Relaxed structures from a DFT study of Mg on Al's site next to interstitial H in Al2O3 (C2/m)

They can include metastable forms and reference structures, such as a clean host or a free molecule. Learned potentials proposed many of the starting structures, and made any amorphous part.

A periodic cell (Al75HMgO114, charge +1, net moment 1 μB), relaxed in HSE06:
191
Lattice="1.3653 11.6324 -5.4461 -10.4372 5.8162 -5.4461 3.1706 7.2702 10.8922" pbc="T T T"
Al -8.489 17.428 -9.33
O -8.042 11.649 -7.573
O -8.009 14.564 -7.59
O -7.971 17.506 -7.636
Al -5.183 13.087 -7.074
Al -5.178 15.985 -7.071
O -4.261 11.636 -6.759
O -4.251 14.536 -6.773
Al -8.335 13.112 -6.465
Al -8.31 16.012 -6.456
Al -8.333 10.177 -6.439
Al -2.416 14.535 -6.446
O -6.51 10.292 -5.843
O -0.603 11.626 -5.815
O -6.491 13.124 -5.84
O -6.485 16.02 -5.833
O -6.484 18.914 -5.793
O -8.557 8.724 -5.099
O -2.587 10.181 -5.084
O -8.482 11.639 -5.054
O -2.598 13.079 -5.077
O -8.475 14.558 -5.094
O -2.574 15.996 -5.076
Al -6.642 11.728 -4.556
Mg -6.628 8.702 -4.542
Al -0.774 10.168 -4.458
Al -0.782 13.086 -4.456
Al -6.647 14.576 -4.462
Al -6.648 17.46 -4.442
Al -6.663 20.36 -4.413
O 1.059 10.148 -4.132
O -4.837 11.61 -4.1
O 1.05 13.083 -4.133
O -4.81 14.551 -4.135
O -4.805 17.463 -4.125
O -4.756 8.719 -4.027
Al -3.834 7.267 -3.812
Al -3.844 10.173 -3.814
Al -3.889 13.089 -3.83
Al -3.87 16.002 -3.835
O -6.939 4.339 -3.331
O -1.084 8.721 -3.313
O -1.075 11.628 -3.32
O -6.945 13.115 -3.342
O -1.076 14.542 -3.316
O -6.964 16.013 -3.324
O -6.976 18.905 -3.307
O -6.979 21.811 -3.303
O -6.946 10.306 -3.221
O -7.073 7.111 -3.149
H -7.982 6.821 -2.929
O -3.458 4.357 -2.129
O -3.453 7.261 -2.101
O -3.448 10.204 -2.107
O -3.476 13.095 -2.129
O -3.475 16 -2.128
O -3.47 18.903 -2.116
Al -0.668 2.909 -1.609
Al -0.66 5.824 -1.612
Al -0.652 8.742 -1.615
Al -0.668 11.643 -1.617
Al -6.567 13.107 -1.628
Al -0.676 14.545 -1.613
Al -6.565 16.004 -1.611
Al -0.667 17.446 -1.609
Al -6.565 18.902 -1.6
Al -6.578 21.807 -1.596
Al -6.464 7.257 -1.443
Al -6.525 10.211 -1.446
O 0.265 4.367 -1.323
O -5.583 5.786 -1.29
O 0.271 7.284 -1.318
O -5.598 8.748 -1.327
O 0.293 10.202 -1.344
O -5.608 11.665 -1.305
O 0.278 13.096 -1.339
O -5.629 14.551 -1.328
O 0.277 15.992 -1.333
O -5.627 17.452 -1.322
O -5.631 20.357 -1.322
Al -3.748 5.802 -0.982
Al -3.737 8.736 -0.988
Al -3.762 11.653 -0.979
Al 2.099 13.109 -0.986
Al -3.79 14.549 -0.991
Al -3.789 17.447 -0.987
Al -3.79 20.349 -0.985
O -1.964 2.904 -0.364
O -1.947 5.822 -0.355
O -1.937 8.739 -0.36
O -1.945 11.644 -0.36
O -7.852 13.076 -0.373
O -1.958 14.542 -0.365
O -1.956 17.446 -0.364
O -7.871 10.169 -0.331
O 1.962 11.646 0.337
O -3.942 7.285 0.373
O -3.941 10.182 0.371
O -3.943 13.087 0.371
O 1.952 14.539 0.357
O -3.945 15.993 0.37
O -3.948 18.9 0.371
O -3.945 21.803 0.363
Al -2.13 4.366 1.001
Al -2.111 7.276 1.005
Al -2.102 10.182 1.002
Al -8.028 11.638 1.015
Al -2.11 13.089 0.998
Al -2.116 15.991 1
Al -2.111 18.891 0.991
O -0.302 4.382 1.328
O -0.274 7.284 1.328
O -6.173 8.722 1.312
O -0.261 10.183 1.313
O -6.18 11.615 1.314
O -0.267 13.084 1.312
O -6.175 14.537 1.321
O -0.275 15.994 1.315
O -6.176 17.44 1.326
O -0.269 18.904 1.316
O -6.182 20.353 1.318
Al 0.603 2.914 1.581
Al 0.642 5.827 1.608
Al -5.222 7.275 1.631
Al 0.674 8.731 1.607
Al -5.228 10.174 1.623
Al 0.672 11.635 1.603
Al -5.248 13.078 1.607
Al 0.654 14.541 1.612
Al -5.237 15.989 1.618
Al 0.657 17.447 1.607
Al -5.248 18.898 1.61
Al -5.241 21.8 1.598
O -2.439 5.824 2.134
O -2.424 8.729 2.133
O -2.422 11.631 2.127
O -2.42 14.535 2.132
O -2.422 17.446 2.129
O -2.427 20.345 2.123
O 1.088 2.915 3.285
O 1.1 5.795 3.305
O 1.08 8.718 3.311
O -4.843 10.167 3.322
O 1.07 11.628 3.31
O -4.872 13.066 3.316
O 1.046 14.539 3.317
O -4.824 15.988 3.325
O 1.043 17.438 3.316
O 1.064 20.351 3.316
Al -2.018 8.713 3.838
Al -2.011 11.615 3.825
Al -2.035 14.515 3.841
Al -2.036 17.457 3.836
O -1.076 7.257 4.114
O -1.08 10.164 4.12
O -7.009 11.629 4.131
O -1.086 13.068 4.131
O -7.005 14.533 4.12
O -1.13 15.987 4.16
Al 0.757 10.175 4.448
Al -5.17 11.615 4.441
Al 0.745 18.897 4.445
Al 0.739 4.362 4.453
Al 0.761 7.272 4.452
Al 0.751 13.079 4.451
Al -5.167 14.531 4.453
Al 0.728 15.987 4.454
O -3.316 8.714 5.08
O 2.581 10.178 5.079
O -3.318 11.597 5.063
O 2.578 13.083 5.082
O -3.338 14.41 5.064
O 2.562 15.988 5.083
O 0.59 5.811 5.805
O 0.599 8.718 5.806
O 0.591 11.631 5.811
O -5.325 13.068 5.837
O 0.592 14.53 5.809
Al 2.425 8.729 6.44
Al -3.471 10.147 6.433
Al 2.421 11.631 6.445
Al -3.445 12.992 6.355
Al 2.417 14.538 6.439
O -1.63 10.175 6.763
O -1.644 13.099 6.797
Al -0.693 8.722 7.053
Al -0.697 11.631 7.059
O 2.102 7.27 7.571
O 2.106 10.176 7.575
O 2.104 13.089 7.576
Al 2.495 7.268 9.278

A periodic cell (Al75HMgO114), relaxed in HSE06:
191
Lattice="1.3653 11.6324 -5.4461 -10.4372 5.8162 -5.4461 3.1706 7.2702 10.8922" pbc="T T T"
Al -8.494 17.428 -9.33
O -8.038 11.649 -7.587
O -8.012 14.556 -7.585
O -7.981 17.498 -7.634
Al -5.198 13.082 -7.052
Al -5.176 15.985 -7.066
O -4.254 11.636 -6.773
O -4.251 14.533 -6.771
Al -8.314 16.002 -6.451
Al -8.322 10.18 -6.439
Al -8.325 13.091 -6.444
Al -2.413 14.533 -6.441
O -6.516 10.286 -5.861
O -0.6 11.626 -5.816
O -6.495 13.12 -5.818
O -6.485 16.021 -5.834
O -6.486 18.906 -5.795
O -8.57 8.704 -5.125
O -2.586 10.181 -5.084
O -8.501 11.666 -5.091
O -2.584 13.091 -5.08
O -8.48 14.566 -5.09
O -2.567 15.997 -5.073
Mg -6.65 8.766 -4.463
Al -0.779 10.168 -4.46
Al -0.772 13.09 -4.457
Al -6.646 14.548 -4.462
Al -6.662 11.638 -4.448
Al -6.647 17.454 -4.446
Al -6.656 20.363 -4.439
O 1.056 10.147 -4.131
O -4.806 11.634 -4.118
O 1.056 13.088 -4.134
O -4.805 14.553 -4.131
O -4.802 17.461 -4.123
O -4.736 8.703 -4.048
Al -3.828 7.264 -3.814
Al -3.869 10.177 -3.818
Al -3.881 13.09 -3.833
Al -3.866 16.001 -3.834
O -6.938 4.34 -3.328
O -1.082 8.719 -3.318
O -7.03 10.301 -3.259
O -1.071 11.631 -3.323
O -6.96 13.12 -3.323
O -1.069 14.545 -3.315
O -6.961 16.007 -3.327
O -6.973 18.904 -3.314
O -6.971 21.807 -3.314
O -7.087 7.092 -3.136
H -7.988 6.784 -2.9
O -3.459 4.355 -2.127
O -3.449 7.256 -2.1
O -3.447 10.202 -2.112
O -3.47 13.098 -2.126
O -3.472 16 -2.127
O -3.468 18.904 -2.115
Al -0.653 5.824 -1.613
Al -0.657 8.738 -1.617
Al -6.566 10.212 -1.607
Al -0.681 11.638 -1.616
Al -6.562 13.093 -1.619
Al -0.673 14.544 -1.61
Al -6.564 15.997 -1.616
Al -0.66 17.449 -1.606
Al -6.565 18.899 -1.609
Al -6.578 21.804 -1.606
Al -6.46 7.265 -1.441
O 0.269 4.365 -1.335
O -5.581 5.787 -1.285
O 0.27 7.286 -1.327
O -5.604 8.755 -1.329
O 0.285 10.199 -1.344
O -5.615 11.653 -1.295
O 0.264 13.087 -1.329
O -5.627 14.547 -1.323
O 0.272 15.991 -1.321
O -5.625 17.448 -1.326
O -5.633 20.354 -1.325
Al -3.746 5.803 -0.979
Al -3.755 8.741 -0.995
Al -3.784 11.647 -0.985
Al 2.088 13.107 -0.984
Al -3.789 14.546 -0.99
Al -3.786 17.446 -0.986
Al -3.793 20.353 -0.987
O -1.955 2.908 -0.365
O -1.942 5.819 -0.356
O -1.942 8.737 -0.361
O -7.86 10.171 -0.358
O -1.955 11.642 -0.358
O -7.858 13.084 -0.372
O -1.958 14.543 -0.36
O -1.955 17.448 -0.363
O 1.957 11.644 0.338
O -3.939 7.28 0.375
O -3.939 10.18 0.375
O -3.944 13.091 0.376
O 1.952 14.535 0.361
O -3.944 15.994 0.369
O -3.948 18.901 0.368
O -3.949 21.803 0.365
Al -2.114 4.368 1.003
Al -2.104 7.276 1.003
Al -2.111 10.183 0.999
Al -8.02 11.63 0.99
Al -2.115 13.091 1.001
Al -2.115 15.992 1.004
Al -2.113 18.893 0.998
O -0.288 4.383 1.33
O -0.271 7.279 1.326
O -6.172 8.714 1.316
O -0.268 10.183 1.314
O -6.182 11.624 1.326
O -0.27 13.086 1.317
O -6.177 14.537 1.318
O -0.275 15.994 1.321
O -6.177 17.44 1.315
O -0.27 18.903 1.321
O -6.183 20.353 1.311
Al 0.626 2.919 1.585
Al 0.67 5.825 1.614
Al -5.22 7.273 1.631
Al 0.669 8.73 1.607
Al -5.241 10.175 1.608
Al 0.667 11.635 1.602
Al -5.248 13.081 1.614
Al 0.657 14.542 1.612
Al -5.239 15.989 1.614
Al 0.66 17.447 1.611
Al -5.25 18.898 1.605
Al -5.244 21.799 1.605
O -2.433 5.825 2.136
O -2.424 8.73 2.133
O -2.424 11.634 2.13
O -2.421 14.537 2.139
O -2.422 17.446 2.128
O -2.427 20.346 2.133
O 1.053 2.897 3.299
O 1.042 5.824 3.324
O 1.063 8.727 3.314
O -4.85 10.169 3.316
O 1.063 11.631 3.31
O -4.867 13.072 3.323
O 1.051 14.54 3.317
O -4.824 15.987 3.314
O 1.053 17.439 3.318
O 1.072 20.352 3.316
Al -2.028 8.723 3.839
Al -2.017 11.625 3.828
Al -2.04 17.46 3.841
Al -2.045 14.527 3.856
O -1.095 7.272 4.13
O -1.088 10.173 4.124
O -7.011 11.626 4.13
O -1.09 13.078 4.134
O -7.007 14.526 4.111
O -1.121 15.991 4.147
Al 0.75 4.367 4.441
Al 0.752 10.177 4.449
Al -5.172 11.62 4.442
Al 0.75 13.083 4.45
Al 0.744 18.897 4.449
Al 0.747 7.274 4.452
Al -5.163 14.545 4.464
Al 0.727 15.99 4.455
O -3.322 8.721 5.084
O 2.579 10.178 5.074
O -3.321 11.601 5.067
O 2.58 13.078 5.077
O -3.34 14.423 5.083
O 2.565 15.986 5.078
O 0.589 5.811 5.813
O 0.593 8.722 5.808
O 0.589 11.63 5.812
O -5.329 13.061 5.839
O 0.6 14.52 5.805
Al 2.423 8.722 6.436
Al -3.475 10.149 6.441
Al 2.421 11.628 6.441
Al -3.448 13.006 6.361
Al 2.419 14.536 6.435
O -1.632 10.174 6.766
O -1.642 13.094 6.8
Al -0.695 8.72 7.057
Al -0.699 11.629 7.062
O 2.1 7.264 7.565
O 2.108 10.174 7.572
O 2.107 13.086 7.573
Al 2.493 7.265 9.27
Al 2.511 10.176 9.281

A periodic cell (Al75HMgO114, charge -2), relaxed in HSE06:
191
Lattice="1.3653 11.6324 -5.4461 -10.4372 5.8162 -5.4461 3.1706 7.2702 10.8922" pbc="T T T"
Al -8.416 14.54 -9.281
Al -8.412 17.443 -9.292
O -8.016 11.636 -7.581
O -8.03 14.532 -7.575
O -8.048 17.432 -7.589
Al -5.195 13.121 -7.055
Al -5.196 16.066 -7.046
O -4.268 11.657 -6.772
O -4.267 14.58 -6.769
Al -8.317 10.18 -6.441
Al -8.331 13.083 -6.437
Al -2.428 14.556 -6.439
Al -8.334 15.997 -6.435
O -6.492 10.183 -5.848
O -0.594 11.631 -5.83
O -6.49 13.085 -5.818
O -6.499 15.953 -5.814
O -6.542 18.728 -5.804
O -8.486 8.725 -5.078
O -2.579 10.18 -5.079
O -8.485 11.637 -5.094
O -2.572 13.094 -5.082
O -8.493 14.519 -5.081
O -2.58 15.986 -5.076
Al -6.629 5.808 -4.459
Al -0.752 10.173 -4.459
Al -6.626 11.641 -4.466
Al -0.745 13.083 -4.461
Al -6.646 14.534 -4.457
Al -6.644 8.724 -4.438
Al -6.665 17.45 -4.444
Mg -6.662 20.354 -4.429
O 1.086 13.069 -4.17
O -4.788 8.723 -4.132
O 1.086 10.172 -4.133
O -4.777 11.639 -4.146
O -4.797 14.531 -4.126
O -4.797 17.439 -4.106
Al -3.87 7.265 -3.824
Al -3.868 10.179 -3.821
Al -3.859 13.085 -3.829
Al -3.874 15.99 -3.831
O -6.897 7.224 -3.381
O -6.897 10.225 -3.384
O -6.957 4.362 -3.314
O -1.055 8.716 -3.323
O -1.059 11.628 -3.333
O -6.949 13.081 -3.323
O -1.037 14.538 -3.32
O -6.955 15.957 -3.318
O -7.049 18.765 -3.241
O -3.478 4.371 -2.124
O -3.388 7.257 -2.142
O -3.384 10.188 -2.139
O -3.469 13.071 -2.123
O -3.47 15.977 -2.124
O -3.459 18.884 -2.117
H -7.572 8.725 -1.86
Al -0.673 5.804 -1.612
Al -6.637 7.425 -1.613
Al -0.662 8.709 -1.619
Al -6.636 10.025 -1.616
Al -0.687 11.612 -1.617
Al -6.556 13.019 -1.609
Al -0.623 14.537 -1.607
Al -6.551 15.965 -1.617
Al -0.675 17.464 -1.606
Al -6.56 18.872 -1.604
Al -6.564 21.821 -1.606
O 0.277 4.355 -1.336
O -5.637 5.895 -1.336
O 0.266 7.255 -1.329
O -5.445 8.725 -1.276
O 0.256 10.161 -1.328
O -5.635 11.553 -1.339
O 0.239 13.047 -1.31
O -5.624 14.501 -1.323
O 0.239 16.026 -1.3
O -5.615 17.418 -1.291
O -5.636 20.349 -1.328
Al -3.81 5.843 -0.998
Al -3.712 8.722 -0.998
Al -3.81 11.603 -0.993
Al 2.101 13.082 -0.974
Al -3.783 14.521 -0.992
Al -3.786 17.437 -0.992
Al -3.794 20.356 -1.01
O -1.956 2.905 -0.38
O -1.952 5.798 -0.364
O -1.931 8.717 -0.354
O -7.908 10.35 -0.359
O -1.954 11.637 -0.352
O -7.863 13.126 -0.376
O -1.947 14.54 -0.369
O -1.965 17.455 -0.357
O 1.856 14.539 0.31
O -3.899 7.238 0.378
O -3.9 10.206 0.381
O 1.911 11.572 0.364
O -3.944 13.09 0.367
O -3.939 15.99 0.37
O -3.95 18.908 0.372
O -3.947 21.812 0.374
Al -2.116 4.367 0.988
Al -2.109 7.263 1.001
Al -2.111 10.192 1.005
Al -8.03 11.626 0.998
Al -2.108 13.086 0.986
Al -2.109 15.995 0.99
Al -2.124 18.909 0.997
O -0.28 4.374 1.28
O -0.276 7.271 1.314
O -0.283 10.177 1.335
O -6.164 11.639 1.337
O -0.282 13.086 1.347
O -6.167 14.548 1.317
O -0.285 16.003 1.346
O -6.173 17.449 1.323
O -0.29 18.912 1.331
O -6.178 20.356 1.315
O -6.081 8.723 1.363
Al 0.625 2.906 1.589
Al 0.661 5.816 1.6
Al -5.214 7.263 1.605
Al 0.656 8.725 1.611
Al -5.216 10.183 1.606
Al 0.657 11.633 1.62
Al -5.239 13.089 1.609
Al 0.664 14.544 1.606
Al -5.235 15.997 1.608
Al 0.655 17.456 1.616
Al -5.244 18.905 1.61
O -2.424 5.813 2.133
O -2.428 8.727 2.132
O -2.424 11.645 2.141
O -2.429 14.545 2.123
O -2.433 17.454 2.127
O -2.433 20.365 2.134
O 3.386 16.127 2.202
O 0.843 2.905 3.302
O 1.019 5.827 3.304
O 1.039 8.728 3.318
O -4.824 10.193 3.33
O 1.024 11.624 3.333
O -4.835 13.092 3.315
O 1.045 14.545 3.322
O -4.846 15.997 3.313
O 1.027 17.467 3.327
O 1.049 20.369 3.317
Al -2.043 8.737 3.838
Al -2.025 11.645 3.842
Al -2.023 14.552 3.825
Al -2.02 17.464 3.828
O -1.113 7.289 4.126
O -1.107 10.184 4.137
O -1.094 13.098 4.13
O -6.987 14.539 4.113
O -1.092 16.006 4.122
O -6.982 11.641 4.15
Al 0.748 13.09 4.45
Al 0.748 16 4.449
Al 0.737 4.36 4.472
Al 0.739 7.265 4.453
Al 0.739 10.175 4.456
Al -5.151 11.64 4.454
Al -5.144 14.542 4.452
Al 0.743 18.911 4.454
O -3.321 14.546 5.047
O -3.331 8.73 5.087
O 2.583 10.181 5.071
O -3.318 11.637 5.085
O 2.579 13.081 5.091
O 2.576 15.995 5.088
O 0.545 5.876 5.808
O 0.581 8.744 5.811
O 0.594 11.627 5.818
O -5.308 13.083 5.805
O 0.593 14.538 5.813
Al 2.427 8.724 6.42
Al 2.424 11.631 6.433
Al 2.417 14.536 6.436
Al -3.486 10.184 6.45
O -1.642 10.18 6.772
O -1.613 13.075 6.751
Al -0.707 8.725 7.055
Al -0.695 11.627 7.062
O 2.113 7.303 7.567
O 2.112 10.181 7.566
O 2.116 13.078 7.571
Al 2.514 7.265 9.268
Al 2.512 10.172 9.271

A periodic cell (Al75HMgO114, charge +1, net moment 1 μB), relaxed in DD-r2SCAN (33.2% exact exchange):
191
Lattice="1.3586 11.5454 -5.41 -10.3475 5.7727 -5.41 3.1359 7.2159 10.82" pbc="T T T"
Al -8.412 17.294 -9.267
O -7.901 17.372 -7.585
O -7.966 11.561 -7.522
O -7.935 14.454 -7.54
Al -5.137 12.99 -7.03
Al -5.135 15.865 -7.024
O -4.221 11.548 -6.718
O -4.211 14.428 -6.731
Al -8.259 10.101 -6.394
Al -8.262 13.013 -6.422
Al -2.39 14.426 -6.403
Al -8.238 15.893 -6.414
O -6.45 10.214 -5.799
O -0.593 11.539 -5.774
O -6.432 13.028 -5.801
O -6.427 15.9 -5.792
O -6.425 18.772 -5.756
O -8.482 8.658 -5.063
O -2.564 10.105 -5.053
O -8.403 14.449 -5.063
O -8.407 11.551 -5.019
O -2.574 12.981 -5.046
O -2.551 15.876 -5.046
Mg -6.566 8.629 -4.521
Al -6.579 11.647 -4.534
Al -0.767 10.091 -4.429
Al -0.774 12.987 -4.427
Al -6.592 14.467 -4.433
Al -6.592 17.329 -4.414
Al -6.608 20.207 -4.384
O 1.051 10.07 -4.104
O -4.797 11.524 -4.066
O 1.043 12.983 -4.104
O -4.769 14.441 -4.107
O -4.764 17.332 -4.097
O -4.717 8.656 -3.994
Al -3.799 7.214 -3.787
Al -3.807 10.099 -3.788
Al -3.852 12.989 -3.805
Al -3.834 15.881 -3.81
O -6.886 4.308 -3.309
O -1.078 8.655 -3.291
O -1.068 11.54 -3.298
O -6.892 13.014 -3.321
O -1.069 14.433 -3.295
O -6.91 15.892 -3.301
O -6.92 18.763 -3.286
O -6.926 21.648 -3.28
O -6.89 10.216 -3.192
O -7.009 7.066 -3.135
H -7.915 6.798 -2.922
O -3.424 4.324 -2.116
O -3.419 7.206 -2.088
O -3.413 10.127 -2.093
O -3.44 12.998 -2.116
O -3.442 15.88 -2.115
O -3.437 18.762 -2.103
Al -0.664 2.887 -1.6
Al -0.658 5.78 -1.602
Al -0.65 8.675 -1.605
Al -0.665 11.556 -1.606
Al -6.516 13.008 -1.619
Al -0.673 14.435 -1.603
Al -6.514 15.884 -1.601
Al -0.664 17.315 -1.598
Al -6.514 18.761 -1.59
Al -6.527 21.643 -1.586
Al -6.411 7.203 -1.438
Al -6.464 10.133 -1.416
O 0.264 4.334 -1.315
O -5.537 5.742 -1.286
O 0.269 7.228 -1.31
O -5.548 8.681 -1.318
O 0.29 10.124 -1.336
O -5.56 11.578 -1.301
O 0.276 12.998 -1.332
O -5.582 14.442 -1.322
O 0.276 15.871 -1.327
O -5.58 17.321 -1.315
O -5.584 20.205 -1.315
Al -3.717 5.758 -0.976
Al -3.703 8.67 -0.982
Al -3.729 11.567 -0.974
Al 2.083 13.01 -0.98
Al -3.758 14.44 -0.985
Al -3.757 17.316 -0.98
Al -3.758 20.196 -0.978
O -1.947 2.882 -0.359
O -1.93 5.778 -0.351
O -1.921 8.673 -0.355
O -1.929 11.556 -0.356
O -7.786 12.977 -0.368
O -1.942 14.433 -0.36
O -1.939 17.315 -0.36
O -7.807 10.093 -0.325
O 1.944 11.559 0.333
O -3.912 7.229 0.367
O -3.911 10.106 0.366
O -3.913 12.989 0.366
O 1.934 14.429 0.351
O -3.915 15.873 0.365
O -3.918 18.758 0.366
O -3.916 21.64 0.359
Al -2.115 4.333 0.994
Al -2.097 7.221 0.998
Al -2.088 10.106 0.995
Al -7.967 11.551 1.009
Al -2.096 12.991 0.991
Al -2.102 15.871 0.992
Al -2.097 18.75 0.984
O -0.302 4.35 1.321
O -0.275 7.23 1.32
O -6.125 8.657 1.305
O -0.262 10.107 1.307
O -6.133 11.526 1.307
O -0.268 12.986 1.305
O -6.127 14.427 1.314
O -0.276 15.874 1.308
O -6.128 17.309 1.319
O -0.27 18.762 1.309
O -6.134 20.199 1.312
Al 0.596 2.892 1.57
Al 0.636 5.785 1.599
Al -5.179 7.22 1.62
Al 0.669 8.666 1.596
Al -5.183 10.097 1.615
Al 0.668 11.549 1.593
Al -5.204 12.979 1.596
Al 0.649 14.433 1.6
Al -5.193 15.868 1.607
Al 0.652 17.317 1.597
Al -5.204 18.755 1.6
Al -5.198 21.636 1.588
O -2.427 5.78 2.12
O -2.413 8.664 2.119
O -2.411 11.544 2.113
O -2.407 14.426 2.117
O -2.41 17.315 2.115
O -2.415 20.193 2.108
O 1.083 2.892 3.261
O 1.093 5.751 3.282
O 1.073 8.652 3.288
O -4.802 10.09 3.302
O 1.063 11.541 3.288
O -4.832 12.967 3.294
O 1.039 14.43 3.294
O -4.784 15.868 3.304
O 1.035 17.307 3.294
O 1.056 20.198 3.293
Al -2.009 8.647 3.812
Al -2.003 11.527 3.8
Al -2.024 14.406 3.813
Al -2.025 17.326 3.81
O -1.072 7.203 4.085
O -1.075 10.088 4.09
O -6.955 11.541 4.102
O -1.08 12.97 4.1
O -6.951 14.425 4.092
O -1.123 15.866 4.129
Al 0.729 4.33 4.422
Al 0.751 7.215 4.42
Al 0.748 10.098 4.418
Al -5.132 11.528 4.413
Al 0.742 12.981 4.421
Al -5.128 14.421 4.423
Al 0.719 15.866 4.424
Al 0.735 18.755 4.416
O -3.293 8.649 5.048
O 2.556 10.101 5.047
O -3.295 11.51 5.032
O -3.314 14.3 5.029
O 2.553 12.984 5.05
O 2.537 15.868 5.051
O 0.578 5.767 5.765
O 0.587 8.652 5.764
O 0.579 11.543 5.77
O -5.288 12.97 5.798
O 0.58 14.42 5.768
Al -3.424 12.895 6.314
Al 2.398 8.663 6.396
Al -3.45 10.071 6.389
Al 2.394 11.543 6.401
Al 2.39 14.428 6.396
O -1.624 10.099 6.72
O -1.638 13 6.753
Al -0.69 8.656 7.005
Al -0.695 11.544 7.012
O 2.073 7.215 7.522
O 2.078 10.099 7.525
O 2.076 12.989 7.526
Al 2.463 7.214 9.216

A periodic cell (Al75HMgO114), relaxed in DD-r2SCAN (33.2% exact exchange):
191
Lattice="1.3586 11.5454 -5.41 -10.3475 5.7727 -5.41 3.1359 7.2159 10.82" pbc="T T T"
Al -8.416 17.296 -9.267
O -7.91 17.363 -7.582
O -7.962 11.56 -7.537
O -7.936 14.446 -7.535
Al -5.153 12.983 -7.005
Al -5.132 15.864 -7.019
O -4.213 11.548 -6.73
O -4.211 14.423 -6.727
Al -8.247 10.103 -6.395
Al -8.251 12.992 -6.401
Al -2.388 14.424 -6.398
Al -8.241 15.882 -6.409
O -6.456 10.207 -5.819
O -0.589 11.538 -5.775
O -6.436 13.021 -5.777
O -6.427 15.9 -5.793
O -6.427 18.763 -5.757
O -8.496 8.638 -5.092
O -2.563 10.104 -5.052
O -8.428 11.578 -5.06
O -8.409 14.457 -5.059
O -2.56 12.992 -5.048
O -2.544 15.876 -5.042
Mg -6.592 8.7 -4.434
Al -0.77 10.091 -4.43
Al -6.605 11.55 -4.419
Al -0.763 12.991 -4.427
Al -6.59 14.438 -4.432
Al -6.591 17.322 -4.417
Al -6.599 20.21 -4.411
O 1.049 10.069 -4.102
O -4.765 11.547 -4.089
O 1.05 12.989 -4.104
O -4.764 14.444 -4.101
O -4.76 17.33 -4.094
O -4.695 8.637 -4.02
Al -3.792 7.209 -3.789
Al -3.832 10.101 -3.793
Al -3.843 12.992 -3.807
Al -3.829 15.881 -3.808
O -6.884 4.309 -3.304
O -1.076 8.652 -3.295
O -1.064 11.543 -3.3
O -6.906 13.021 -3.301
O -1.062 14.435 -3.293
O -6.906 15.886 -3.304
O -6.917 18.761 -3.293
O -6.915 21.644 -3.292
O -6.974 10.223 -3.238
O -7.023 7.046 -3.121
H -7.92 6.754 -2.89
O -3.424 4.321 -2.113
O -3.416 7.202 -2.087
O -3.412 10.126 -2.099
O -3.435 13 -2.113
O -3.438 15.879 -2.113
O -3.434 18.761 -2.101
Al -0.65 5.779 -1.602
Al -0.654 8.671 -1.606
Al -6.513 10.135 -1.597
Al -0.677 11.55 -1.605
Al -6.511 12.994 -1.608
Al -0.669 14.434 -1.599
Al -6.513 15.876 -1.605
Al -0.656 17.317 -1.595
Al -6.513 18.757 -1.599
Al -6.526 21.641 -1.596
Al -6.407 7.212 -1.434
O 0.269 4.332 -1.328
O -5.535 5.743 -1.28
O 0.27 7.231 -1.32
O -5.555 8.69 -1.319
O 0.283 10.121 -1.336
O -5.567 11.565 -1.289
O 0.263 12.988 -1.322
O -5.58 14.438 -1.316
O 0.272 15.87 -1.314
O -5.578 17.317 -1.32
O -5.585 20.201 -1.318
Al -3.714 5.759 -0.973
Al -3.722 8.675 -0.988
Al -3.752 11.559 -0.978
Al 2.073 13.006 -0.977
Al -3.757 14.437 -0.983
Al -3.753 17.315 -0.979
Al -3.76 20.2 -0.98
O -1.938 2.886 -0.36
O -1.925 5.775 -0.352
O -1.926 8.67 -0.356
O -7.794 10.094 -0.355
O -1.938 11.554 -0.353
O -7.793 12.985 -0.367
O -1.941 14.434 -0.355
O -1.938 17.316 -0.358
O 1.939 11.556 0.335
O -3.908 7.224 0.37
O -3.908 10.104 0.371
O -3.914 12.993 0.372
O 1.935 14.426 0.356
O -3.914 15.874 0.365
O -3.918 18.758 0.364
O -3.919 21.64 0.361
Al -2.1 4.334 0.996
Al -2.089 7.221 0.996
Al -2.095 10.106 0.992
Al -7.957 11.542 0.983
Al -2.099 12.992 0.994
Al -2.1 15.872 0.997
Al -2.098 18.751 0.992
O -0.287 4.35 1.323
O -0.271 7.224 1.32
O -6.124 8.648 1.309
O -0.268 10.107 1.308
O -6.133 11.537 1.318
O -0.27 12.988 1.31
O -6.129 14.428 1.312
O -0.274 15.874 1.314
O -6.128 17.308 1.308
O -0.27 18.761 1.314
O -6.135 20.199 1.304
Al 0.622 2.897 1.575
Al 0.666 5.781 1.603
Al -5.175 7.218 1.62
Al 0.665 8.664 1.596
Al -5.196 10.098 1.598
Al 0.663 11.547 1.592
Al -5.203 12.983 1.603
Al 0.653 14.433 1.601
Al -5.195 15.868 1.604
Al 0.657 17.316 1.6
Al -5.205 18.755 1.595
Al -5.2 21.634 1.595
O -2.42 5.78 2.122
O -2.411 8.664 2.12
O -2.411 11.546 2.117
O -2.408 14.427 2.126
O -2.408 17.315 2.115
O -2.414 20.194 2.119
O 1.047 2.872 3.276
O 1.034 5.78 3.302
O 1.056 8.661 3.292
O -4.808 10.092 3.294
O 1.056 11.543 3.288
O -4.826 12.973 3.301
O 1.045 14.431 3.294
O -4.783 15.867 3.292
O 1.046 17.308 3.295
O 1.065 20.199 3.294
Al -2.018 8.657 3.814
Al -2.007 11.538 3.803
Al -2.034 14.419 3.83
Al -2.029 17.328 3.815
O -1.089 7.217 4.101
O -1.082 10.097 4.095
O -6.956 11.538 4.101
O -1.084 12.979 4.104
O -6.952 14.417 4.082
O -1.113 15.871 4.116
Al 0.742 4.332 4.411
Al 0.738 7.218 4.423
Al 0.742 10.1 4.42
Al -5.132 11.532 4.414
Al 0.741 12.984 4.421
Al -5.123 14.436 4.435
Al 0.719 15.869 4.426
Al 0.735 18.755 4.42
O 2.554 10.101 5.043
O -3.297 11.514 5.036
O 2.556 12.979 5.045
O 2.54 15.866 5.047
O -3.299 8.655 5.053
O -3.316 14.316 5.051
O 0.578 5.767 5.773
O 0.582 8.656 5.768
O 0.578 11.542 5.771
O -5.291 12.963 5.8
O 0.589 14.411 5.764
Al -3.426 12.91 6.32
Al 2.396 8.656 6.393
Al -3.454 10.074 6.398
Al 2.395 11.54 6.398
Al 2.392 14.426 6.392
O -1.626 10.097 6.724
O -1.635 12.995 6.756
Al -0.693 8.654 7.011
Al -0.696 11.541 7.015
O 2.073 7.209 7.516
O 2.08 10.097 7.522
O 2.079 12.987 7.523
Al 2.462 7.21 9.209
Al 2.48 10.1 9.219
